Relaxed structures from a DFT study of these cases:
- Al on In's site with added H near the interface of amorphous HfO2 on amorphous In3GaZn2O8
- Al on In's site near the interface of amorphous HfO2 on amorphous In3GaZn2O8

They can include metastable forms and reference structures, such as a clean host or a free molecule. Learned potentials proposed many of the starting structures, and made any amorphous part.

A periodic cell (AlGa10HHf40In29O160Zn20, charge +1), relaxed in r2SCAN:
261
Lattice="11 0 0 0 11 0 0 0 26.6804" pbc="T T T"
O 4.365 5.755 0.332
In 1.743 9.26 0.288
O 5.098 0.018 0.53
O 3.498 8.269 0.734
Ga 0.83 4.096 0.766
O 10.513 5.409 0.923
In 9.629 1.839 0.969
Zn 5.113 1.884 1.11
O 0.425 7.787 1.14
O 7.017 5.302 1.437
Zn 6.917 7.394 1.436
O 7.428 9.682 1.496
O 8.863 7.356 1.574
In 9.628 9.397 1.816
O 0.598 2.613 1.925
O 0.716 10.212 1.923
In 1.895 0.956 1.997
O 1.955 5.064 1.989
In 4.884 9.513 1.976
In 3.677 6.512 2.123
Zn 7.247 0.408 2.37
O 3.591 2.158 2.419
In 8.898 5.278 2.35
Ga 0.75 6.465 2.429
O 9.259 0.41 2.502
O 6.451 2.271 2.54
Zn 5.963 4.12 2.498
O 9.16 3.208 2.755
O 5.405 7.612 2.772
O 3.146 10.412 2.94
Zn 3.041 3.801 3.277
O 2.138 7.346 3.311
O 4.614 5.022 3.476
O 5.792 10.697 3.578
O 10.519 5.928 3.682
In 1.56 9.254 3.732
Zn 4.26 0.868 3.834
O 10.284 9.075 3.908
Zn 7.799 2.452 3.986
In 0.005 3.362 3.988
O 7.896 5.611 4.244
O 0.699 1.254 4.282
In 9.967 0.098 4.555
In 5.789 6.575 4.674
In 9.269 7.366 4.713
O 1.871 3.914 4.775
O 8.027 0.681 4.937
O 7.311 8.084 4.884
In 6.657 9.923 5.347
O 3.513 1.327 5.493
O 9.778 3.611 5.631
O 7.059 3.091 5.682
O 3.857 6.889 5.691
O 1.881 9.274 5.789
Ga 8.087 4.65 5.866
In 1.559 1.155 6.24
In 2.625 5.233 6.194
O 6.33 5.51 6.38
O 4.771 9.676 6.369
O 9.931 7.934 6.595
Ga 3.377 8.433 6.555
O 10.707 10.99 6.56
Ga 4.288 0.395 6.894
In 7.659 1.417 6.946
Zn 5.504 3.574 6.858
Zn 0.381 9.13 7.04
O 7.536 10.337 7.2
O 5.6 1.554 7.396
O 8.848 5.305 7.444
O 0.997 5.493 7.406
O 3.828 4.204 7.487
In 10.575 3.934 7.651
O 2.764 0.301 7.897
O 0.862 2.232 7.93
Ga 9.174 7.035 7.968
O 9.107 2.272 8.095
Zn 6.356 6.058 8.191
O 2.833 8.058 8.298
In 10.338 0.501 8.592
O 6.339 4.057 8.792
O 7.557 7.528 8.773
Zn 1.463 6.651 8.908
O 0.585 9.68 8.951
In 7.094 9.663 9.088
O 10.464 6.977 9.309
Zn 5.449 1.319 9.401
Zn 2.144 1.933 9.353
In 4.321 4.447 9.541
In 2.75 9.838 9.494
O 5.06 10.385 9.539
O 7.317 1.138 9.7
In 8.008 3.308 9.735
O 10.016 4.198 9.781
O 5.244 6.425 9.832
O 9.123 9.952 9.773
O 4.007 2.426 9.881
O 2.617 5.589 10.159
Ga 10.605 8.714 10.337
O 10.45 1.095 10.55
O 2.33 0.459 10.746
Ga 9.754 5.853 10.762
In 6.963 7.061 11.009
O 1.31 7.836 10.997
In 3.627 7.19 11.068
O 1.633 2.934 11.157
O 7.949 5.235 11.161
O 6.738 9.122 11.201
In 8.523 0.499 11.267
O 9.174 7.605 11.35
O 3.623 9.169 11.417
In 10.588 2.941 11.548
Ga 5.202 10.125 11.527
O 8.474 2.642 11.755
Zn 0.803 0.257 11.883
In 3.555 1.908 11.921
In 1.989 4.753 12.035
O 4.028 4.072 12.062
O 5.454 0.897 12.236
O 10.788 5.117 12.152
O 10.967 9.528 12.223
O 5.303 6.787 12.547
Al 1.187 8.119 12.785
Zn 7.955 4.145 12.866
O 10.793 1.444 13.129
O 2.352 6.544 13.116
In 9.166 8.756 13.103
O 8.178 10.71 13.135
Ga 4.948 5.1 13.239
O 2.587 1.017 13.568
O 5.189 9.849 13.629
O 6.334 4.084 13.831
O 10.817 7.42 13.773
O 1.198 3.852 13.964
Zn 5.867 8.061 13.976
O 7.726 7.708 14.086
Hf 6.276 0.44 14.239
Hf 10.885 5.484 14.232
O 2.217 8.749 14.165
Zn 3.29 10.331 14.228
O 9.103 4.573 14.379
Zn 9.63 0.659 14.57
Hf 1.086 1.91 14.699
O 4.216 5.322 14.944
O 5.128 1.94 15.137
Hf 3.054 7.109 15.134
H 1.915 4.75 15.375
O 0.347 10.904 15.377
O 7.958 0.505 15.453
O 10.322 2.401 15.628
Zn 8.248 6.729 15.604
O 4.791 7.994 15.64
O 1.6 5.612 15.729
Hf 5.706 3.94 15.8
O 10.042 5.976 16.141
O 5.691 10.723 16.135
O 2.361 2.349 16.237
O 2.97 10.647 16.238
O 7.399 2.883 16.434
Hf 9.207 3.859 16.398
O 6.85 5.509 16.379
Hf 4.217 1.147 16.83
O 2.087 7.803 16.829
Hf 1.19 9.768 16.756
O 7.586 7.975 17.068
Hf 5.745 8.946 17.189
Hf 7.753 1 17.36
O 4.483 3.46 17.356
O 0.131 4.139 17.548
O 10.648 8.282 17.453
Hf 0.554 6.391 17.586
O 9.44 10.745 17.724
Hf 2.042 3.343 17.922
O 9.213 2.167 18.248
O 8.661 4.767 18.157
O 5.868 1.306 18.277
Hf 7.061 6.048 18.348
Hf 8.957 8.862 18.413
O 5.257 7.428 18.453
O 4.45 9.944 18.538
O 7.154 10.087 18.507
O 1.22 10.708 18.526
O 3.314 1.854 18.676
O 2.151 5.245 18.672
O 0.863 2.204 19.144
Hf 10.439 0.633 19.279
O 5.986 4.79 19.299
Hf 5.185 3.012 19.435
Hf 10.06 3.755 19.411
O 10.702 5.981 19.457
O 8.293 7.226 19.524
Hf 3.75 8.244 19.61
O 1.633 7.833 19.761
Hf 5.9 10.81 20.045
O 9.987 9.524 20.052
Hf 2.457 0.74 20.155
O 6.802 2.382 20.456
Hf 1.561 5.859 20.613
O 4.481 1.09 20.749
O 9.779 2.042 20.716
O 8.68 4.566 20.678
O 3.689 6.545 20.68
O 2.724 9.825 20.853
O 0.585 0.258 21.045
O 0.458 4.089 21.024
O 5.084 9.097 20.971
Hf 9.308 6.391 21.149
O 4.308 3.722 21.156
Hf 0.709 9.131 21.221
O 7.332 10.675 21.378
O 2.269 2.006 21.753
O 0.134 7.048 21.836
Hf 7.505 3.46 21.932
Hf 0.274 2.228 22.113
O 8.044 7.646 22.099
Hf 4.428 5.517 22.277
O 6.448 5.199 22.387
O 2.263 5.67 22.524
Hf 4.144 2.195 22.68
Hf 3.893 9.202 22.704
Hf 8.226 9.557 22.676
O 10.24 9.417 22.824
O 1.969 8.6 22.868
O 8.921 5.421 23.059
O 4.195 0.102 23.16
O 6.204 2.376 23.22
O 8.918 2.655 23.251
O 4.808 7.41 23.291
O 0.586 0.727 23.738
O 4.039 4.076 23.652
O 0.441 3.311 23.835
Hf 7.3 6.603 23.81
Hf 1.369 6.878 23.839
O 8.635 10.954 24.245
O 7.304 8.669 24.276
O 3.217 1.888 24.599
Hf 9.719 4.261 24.563
Hf 7.539 1.728 24.668
Hf 10.52 10.275 24.716
O 6.148 0.22 24.929
O 10.96 5.934 24.929
O 3.778 9.245 24.89
O 5.783 5.818 24.995
O 2.827 6.327 25.052
Hf 4.143 0.178 25.309
Hf 1.168 1.928 25.286
O 0.599 8.528 25.264
O 8.032 3.538 25.467
O 8.447 6.248 25.483
Hf 3.859 4.318 25.627
Hf 4.516 7.396 25.611
Hf 7.293 9.928 26.102
O 10.864 0.585 26.226
O 10.589 3.143 26.21
O 9.297 9.176 26.23
O 2.163 3.538 26.303
Zn 6.754 4.693 26.317
O 5.298 3.148 26.362
Hf 10.052 7.141 26.372
O 2.399 0.329 26.533
O 7.952 0.989 26.625
O 6.069 8.304 26.571

A periodic cell (AlGa10HHf40In29O160Zn20, charge +3), relaxed in HSE06:
261
Lattice="11 0 0 0 11 0 0 0 26.6804" pbc="T T T"
O 4.335 5.744 0.344
In 1.717 9.214 0.266
O 5.056 10.992 0.525
Ga 0.834 4.048 0.744
O 3.474 8.256 0.739
In 9.653 1.792 0.949
O 10.522 5.377 0.928
Zn 5.086 1.862 1.062
O 0.402 7.772 1.13
O 7.018 5.287 1.446
Zn 6.915 7.382 1.425
O 7.443 9.633 1.473
O 8.867 7.333 1.593
In 9.629 9.377 1.802
In 1.916 0.918 1.9
O 0.596 2.561 1.905
O 0.717 10.191 1.922
O 1.94 5.022 1.987
In 4.863 9.49 1.959
In 3.673 6.497 2.126
Zn 7.227 0.398 2.244
In 8.894 5.26 2.342
O 3.565 2.14 2.374
Zn 5.918 4.108 2.448
Ga 0.737 6.432 2.392
O 9.244 0.39 2.49
O 6.412 2.254 2.534
O 9.164 3.202 2.786
O 5.396 7.603 2.783
O 3.135 10.399 2.934
Zn 3.017 3.775 3.245
O 2.123 7.31 3.293
O 4.598 5.01 3.488
O 5.804 10.682 3.547
O 10.521 5.918 3.671
In 1.575 9.221 3.702
Zn 4.273 0.868 3.764
O 10.293 9.089 3.924
Zn 7.76 2.398 3.954
In 10.983 3.396 3.967
O 0.628 1.328 4.32
O 7.929 5.639 4.25
In 9.971 0.11 4.527
In 5.82 6.566 4.654
In 9.281 7.376 4.687
O 1.869 3.869 4.793
O 7.323 8.077 4.947
O 8.046 0.661 4.967
In 6.662 9.928 5.307
O 3.51 1.388 5.415
O 7.122 3.082 5.687
O 9.833 3.706 5.672
O 3.893 6.887 5.718
Ga 8.13 4.65 5.839
O 1.897 9.212 5.771
In 2.664 5.226 6.118
In 1.557 1.322 6.188
O 6.361 5.482 6.354
O 4.764 9.727 6.351
Ga 3.414 8.45 6.53
O 10.729 0.063 6.584
O 9.99 7.903 6.587
Ga 4.288 0.465 6.79
Zn 5.531 3.605 6.836
In 7.678 1.419 6.944
Zn 0.36 9.215 6.95
O 7.462 10.354 7.207
O 5.602 1.589 7.366
O 1.042 5.502 7.361
O 3.842 4.259 7.494
O 8.82 5.332 7.499
In 10.585 3.984 7.649
O 2.758 0.437 7.8
O 0.862 2.303 7.953
Ga 9.265 7.045 7.978
O 9.117 2.28 8.128
Zn 6.606 6.009 8.149
O 2.946 8.128 8.354
In 10.421 0.599 8.61
Zn 1.572 6.679 8.74
O 6.385 4.029 8.807
O 7.696 7.571 8.841
O 0.601 9.678 8.943
In 7.045 9.74 9.085
In 2.769 10.043 9.337
Zn 5.438 1.402 9.353
Zn 2.145 2.08 9.378
O 10.586 7.04 9.383
In 4.359 4.503 9.507
O 4.95 10.481 9.559
O 7.288 1.129 9.705
In 8.066 3.352 9.712
O 5.439 6.352 9.733
O 9.098 10.054 9.747
O 10.066 4.268 9.792
O 4.011 2.521 9.886
O 2.647 5.887 10.231
Ga 10.437 8.804 10.186
O 10.521 1.066 10.635
O 2.319 0.545 10.734
In 4.006 7.36 10.728
Ga 9.859 5.923 10.827
In 7.099 7.12 11.033
O 6.49 9.067 11.059
O 1.68 3.107 11.164
O 8.092 5.363 11.234
In 8.529 0.609 11.251
O 3.408 9.159 11.313
O 9.279 7.827 11.414
H 1.8 8.96 11.399
In 10.651 3.023 11.537
Ga 5.05 10.194 11.514
O 0.87 8.71 11.638
O 8.53 2.723 11.695
In 3.554 2.02 11.916
O 4.013 4.181 12.038
Zn 0.916 0.39 12.071
In 2.035 4.967 12.068
O 5.373 0.93 12.222
O 10.886 5.242 12.197
O 5.283 6.819 12.441
Zn 8.102 4.203 12.92
O 8.087 10.672 13.004
O 10.803 1.632 13.182
Ga 5.019 5.146 13.196
In 9.079 8.824 13.264
O 2.071 6.674 13.415
Al 1.06 8.245 13.424
O 2.509 1.002 13.506
O 5.058 9.844 13.531
O 0.155 9.953 13.634
O 6.409 4.136 13.748
O 1.323 3.986 13.94
Zn 5.766 8.057 13.947
O 10.574 7.48 13.979
O 7.624 7.643 14.019
Hf 6.245 0.413 14.214
O 9.319 4.426 14.404
Hf 0.014 5.561 14.416
Zn 3.296 10.359 14.355
Zn 9.627 0.904 14.606
Hf 1.221 2.188 14.655
O 2.155 8.743 14.748
O 4.273 5.307 14.899
O 5.156 1.93 15.045
O 0.118 10.478 14.995
O 7.957 0.458 15.367
Hf 3.069 6.923 15.37
Zn 8.221 6.704 15.579
O 4.804 7.971 15.631
O 10.527 2.293 15.746
Hf 5.808 3.896 15.742
O 1.464 5.833 15.946
O 5.647 10.691 16.056
O 2.456 2.461 16.217
O 9.954 5.905 16.237
O 2.872 10.838 16.221
O 7.48 2.811 16.326
O 6.872 5.464 16.372
Hf 9.275 3.813 16.464
Hf 4.266 1.22 16.829
Hf 1.341 9.567 16.752
O 7.598 7.944 17.023
Hf 5.748 8.91 17.179
Hf 7.769 0.938 17.326
O 4.678 3.369 17.304
O 2.431 7.89 17.266
O 10.734 8.243 17.385
O 0.089 4.093 17.624
O 9.457 10.687 17.628
Hf 0.549 6.359 17.727
Hf 1.972 3.313 17.944
O 9.207 2.087 18.222
O 8.59 4.644 18.184
O 5.912 1.254 18.258
Hf 8.974 8.815 18.342
Hf 7.038 6.008 18.353
O 5.257 7.378 18.399
O 1.241 10.615 18.447
O 4.439 9.893 18.478
O 7.173 10.036 18.452
O 3.335 1.879 18.654
O 2.132 5.172 18.727
O 0.873 2.087 19.111
Hf 10.454 0.543 19.233
O 5.939 4.799 19.325
Hf 5.224 2.978 19.442
Hf 3.6 8.139 19.438
Hf 9.993 3.667 19.473
O 10.629 5.847 19.531
O 8.308 7.188 19.481
O 1.47 7.694 19.739
O 9.984 9.49 19.973
Hf 5.857 10.678 20.014
Hf 2.471 0.662 20.087
O 6.808 2.41 20.481
O 4.487 1.013 20.698
O 9.798 1.925 20.691
O 8.653 4.503 20.724
Hf 1.498 5.768 20.677
O 3.594 6.54 20.667
O 2.678 9.699 20.734
O 5.023 9.008 20.872
O 0.608 0.168 20.987
O 0.459 3.965 21.021
O 4.291 3.662 21.148
Hf 9.253 6.341 21.168
Hf 0.672 9.057 21.199
O 7.29 10.594 21.345
O 2.277 1.901 21.705
O 0.079 6.966 21.876
Hf 7.446 3.457 21.998
Hf 0.292 2.116 22.084
O 8 7.608 22.1
Hf 4.379 5.468 22.243
O 6.394 5.185 22.401
O 2.235 5.615 22.553
Hf 3.878 9.112 22.612
Hf 4.133 2.125 22.657
Hf 8.178 9.521 22.674
O 1.94 8.542 22.816
O 10.194 9.386 22.788
O 4.201 0.008 23.11
O 8.847 5.364 23.077
O 6.173 2.326 23.248
O 8.868 2.607 23.266
O 4.785 7.353 23.262
O 4.021 4.023 23.636
O 0.579 0.658 23.71
O 0.411 3.226 23.805
Hf 7.247 6.573 23.814
Hf 1.344 6.851 23.851
O 7.266 8.632 24.275
O 8.606 10.905 24.255
Hf 9.708 4.195 24.544
O 3.196 1.793 24.551
Hf 7.518 1.691 24.685
Hf 10.501 10.228 24.69
O 3.737 9.176 24.847
O 6.132 0.178 24.942
O 10.923 5.891 24.914
O 5.743 5.791 25.01
O 2.806 6.292 25.06
Hf 1.163 1.885 25.248
O 0.584 8.486 25.244
Hf 4.126 0.093 25.26
O 8.033 3.496 25.48
O 8.404 6.24 25.496
Hf 3.853 4.318 25.608
Hf 4.485 7.375 25.612
Hf 7.293 9.874 26.082
O 10.852 0.55 26.19
O 10.59 3.108 26.2
O 9.298 9.133 26.219
O 2.164 3.487 26.273
Zn 6.767 4.682 26.312
O 5.287 3.163 26.368
Hf 10.023 7.095 26.366
O 2.381 0.261 26.501
O 6.038 8.288 26.573
O 7.941 0.952 26.65

A periodic cell (AlGa10HHf40In29O160Zn20, charge +1), relaxed in HSE06:
261
Lattice="11 0 0 0 11 0 0 0 26.6804" pbc="T T T"
O 4.341 5.787 0.33
In 1.718 9.243 0.267
O 5.059 0.03 0.531
O 3.479 8.291 0.723
Ga 0.822 4.08 0.755
O 10.505 5.401 0.922
In 9.637 1.824 0.958
Zn 5.091 1.888 1.11
O 0.409 7.787 1.122
O 7.03 5.31 1.433
Zn 6.903 7.397 1.426
O 7.427 9.684 1.479
O 8.855 7.363 1.569
In 9.611 9.402 1.799
In 1.909 0.941 1.921
O 0.605 2.587 1.914
O 0.699 10.214 1.901
O 1.94 5.071 1.962
In 4.859 9.523 1.963
In 3.663 6.535 2.113
Zn 7.221 0.414 2.339
O 3.57 2.147 2.423
In 8.897 5.276 2.354
Ga 0.732 6.462 2.405
O 9.239 0.414 2.49
O 6.449 2.289 2.532
Zn 5.944 4.138 2.462
O 9.175 3.214 2.768
O 5.382 7.631 2.767
O 3.115 10.412 2.921
Zn 3.023 3.817 3.233
O 2.116 7.358 3.276
O 4.602 5.043 3.455
O 5.764 10.704 3.567
O 10.49 5.978 3.66
In 1.532 9.256 3.69
Zn 4.207 0.853 3.846
O 10.255 9.099 3.897
Zn 7.779 2.456 3.984
In 0.003 3.335 3.995
O 7.888 5.626 4.247
O 0.65 1.268 4.322
In 9.932 0.112 4.536
O 1.86 3.956 4.733
In 5.768 6.584 4.67
In 9.232 7.389 4.676
O 8.002 0.682 4.944
O 7.279 8.098 4.881
In 6.622 9.934 5.331
O 3.467 1.299 5.515
O 9.784 3.644 5.627
O 7.063 3.101 5.702
O 3.826 6.903 5.684
O 1.847 9.303 5.744
Ga 8.082 4.657 5.858
In 2.629 5.222 6.165
In 1.525 1.081 6.25
O 6.323 5.532 6.376
O 4.739 9.689 6.356
Ga 3.337 8.459 6.526
O 9.908 7.876 6.57
O 10.643 10.994 6.553
Ga 4.268 0.397 6.919
In 7.638 1.42 6.95
Zn 5.509 3.603 6.905
Zn 0.316 9.137 6.964
O 7.468 10.35 7.198
O 5.576 1.575 7.388
O 1.001 5.444 7.381
O 3.836 4.291 7.522
O 8.82 5.264 7.466
In 10.565 3.914 7.637
O 2.742 0.283 7.916
O 0.841 2.205 7.924
Ga 9.166 6.986 7.952
O 9.098 2.266 8.093
Zn 6.343 6.068 8.197
O 2.772 8.094 8.264
In 10.335 0.526 8.598
O 6.324 4.088 8.836
Zn 1.492 6.634 8.816
O 7.574 7.528 8.772
O 0.523 9.685 8.869
In 7.063 9.66 9.075
Zn 2.142 1.936 9.342
O 10.477 6.954 9.293
Zn 5.434 1.351 9.398
In 2.655 9.825 9.515
O 5.05 10.418 9.524
In 4.289 4.499 9.58
O 7.305 1.205 9.69
In 8.02 3.356 9.722
O 10.024 4.22 9.778
O 9.096 9.982 9.769
O 3.99 2.47 9.874
O 5.245 6.438 9.861
O 2.591 5.748 10.211
Ga 10.52 8.688 10.195
O 10.452 1.066 10.585
O 2.282 0.472 10.743
Ga 9.798 5.886 10.813
In 6.989 7.077 11.005
O 1.657 3.004 11.144
O 6.677 9.106 11.144
In 8.486 0.562 11.242
O 8.007 5.3 11.191
In 3.712 7.21 11.189
O 1.076 8.198 11.152
O 9.209 7.697 11.346
O 3.596 9.185 11.398
In 10.616 2.968 11.506
Ga 5.176 10.15 11.487
O 8.503 2.69 11.722
Zn 0.79 0.25 11.941
In 3.527 1.932 11.896
O 4.017 4.138 12.029
In 1.982 4.837 12.048
O 5.401 0.902 12.208
O 10.824 5.133 12.178
O 5.371 6.781 12.562
Zn 8.033 4.175 12.893
Al 1.132 8.22 12.961
O 0.057 9.761 12.95
O 8.083 10.728 13.047
O 2.422 6.698 13.083
In 9.178 8.812 13.13
O 10.827 1.577 13.156
Ga 4.983 5.093 13.232
O 2.578 1.013 13.549
O 5.17 9.855 13.624
O 6.367 4.072 13.79
O 10.765 7.374 13.788
O 1.311 3.956 13.935
Zn 5.877 8.072 13.997
O 7.747 7.757 14.091
Hf 6.301 0.426 14.203
Zn 3.305 10.318 14.259
O 9.171 4.524 14.422
Hf 10.951 5.509 14.361
H 0.375 10.313 14.432
O 2.139 8.74 14.464
Zn 9.647 0.902 14.568
Hf 1.2 2.116 14.638
O 4.261 5.314 14.932
O 5.165 1.929 15.1
Hf 3.06 7.015 15.234
O 0.361 10.796 15.308
O 8.013 0.517 15.389
Zn 8.253 6.72 15.582
O 4.819 7.986 15.649
O 10.467 2.422 15.667
Hf 5.767 3.915 15.773
O 1.471 5.885 15.791
O 2.42 2.333 16.238
O 9.98 5.941 16.221
O 3.045 10.692 16.233
O 5.797 10.749 16.152
O 7.438 2.846 16.404
Hf 9.238 3.848 16.448
O 6.88 5.483 16.377
Hf 4.286 1.188 16.835
Hf 1.377 9.664 16.779
O 2.375 7.871 17.138
O 7.606 7.957 17.059
Hf 5.765 8.934 17.183
Hf 7.758 0.949 17.324
O 4.582 3.405 17.324
O 10.743 8.283 17.395
O 0.134 4.13 17.583
Hf 0.606 6.396 17.606
O 9.447 10.721 17.681
Hf 2.026 3.329 17.906
O 9.231 2.127 18.217
O 8.632 4.703 18.194
O 5.91 1.286 18.303
Hf 7.062 6.04 18.345
O 5.285 7.414 18.441
Hf 9.002 8.838 18.358
O 4.465 9.919 18.516
O 7.185 10.05 18.503
O 1.27 10.673 18.483
O 3.344 1.884 18.679
O 2.163 5.211 18.688
O 0.887 2.154 19.114
Hf 10.462 0.602 19.24
O 5.961 4.808 19.294
Hf 5.218 3.005 19.445
Hf 10.049 3.719 19.431
O 10.688 5.917 19.492
O 8.325 7.215 19.499
Hf 3.677 8.187 19.5
O 1.561 7.775 19.769
O 10.012 9.515 19.997
Hf 5.882 10.732 20.024
Hf 2.482 0.716 20.123
O 6.814 2.443 20.492
Hf 1.536 5.818 20.625
O 4.501 1.058 20.733
O 9.811 1.984 20.689
O 8.696 4.534 20.711
O 3.647 6.547 20.666
O 2.712 9.773 20.791
O 5.05 9.045 20.915
O 0.612 0.225 21.005
O 0.475 4.026 21.022
Hf 9.299 6.371 21.139
O 4.307 3.702 21.16
Hf 0.702 9.106 21.204
O 7.303 10.636 21.373
O 2.284 1.961 21.734
O 0.112 7.014 21.862
Hf 7.483 3.496 21.981
Hf 0.293 2.183 22.088
O 8.042 7.628 22.101
Hf 4.395 5.504 22.259
O 6.415 5.219 22.392
O 2.25 5.653 22.529
Hf 3.889 9.171 22.645
Hf 4.15 2.171 22.669
Hf 8.206 9.54 22.67
O 1.959 8.584 22.84
O 10.223 9.417 22.799
O 4.206 0.066 23.136
O 8.872 5.384 23.065
O 6.196 2.372 23.246
O 8.9 2.636 23.26
O 4.791 7.395 23.276
O 0.585 0.703 23.719
O 4.032 4.06 23.651
O 0.422 3.276 23.82
Hf 7.277 6.597 23.804
Hf 1.352 6.876 23.828
O 8.621 10.93 24.243
O 7.288 8.658 24.27
O 3.207 1.846 24.576
Hf 9.711 4.24 24.554
Hf 7.542 1.714 24.666
Hf 10.514 10.264 24.694
O 6.142 0.213 24.941
O 10.941 5.926 24.915
O 3.758 9.226 24.858
O 5.764 5.824 25.002
O 2.817 6.324 25.043
O 0.589 8.521 25.246
Hf 4.134 0.145 25.282
Hf 1.164 1.921 25.258
O 8.027 3.525 25.465
O 8.431 6.246 25.477
Hf 3.844 4.348 25.619
Hf 4.499 7.407 25.599
Hf 7.298 9.915 26.087
O 10.855 0.584 26.195
O 10.584 3.134 26.209
O 9.3 9.167 26.221
O 2.155 3.526 26.284
Zn 6.755 4.695 26.309
O 5.265 3.2 26.409
Hf 10.032 7.126 26.368
O 2.382 0.299 26.51
O 7.96 0.981 26.62
O 6.051 8.318 26.564
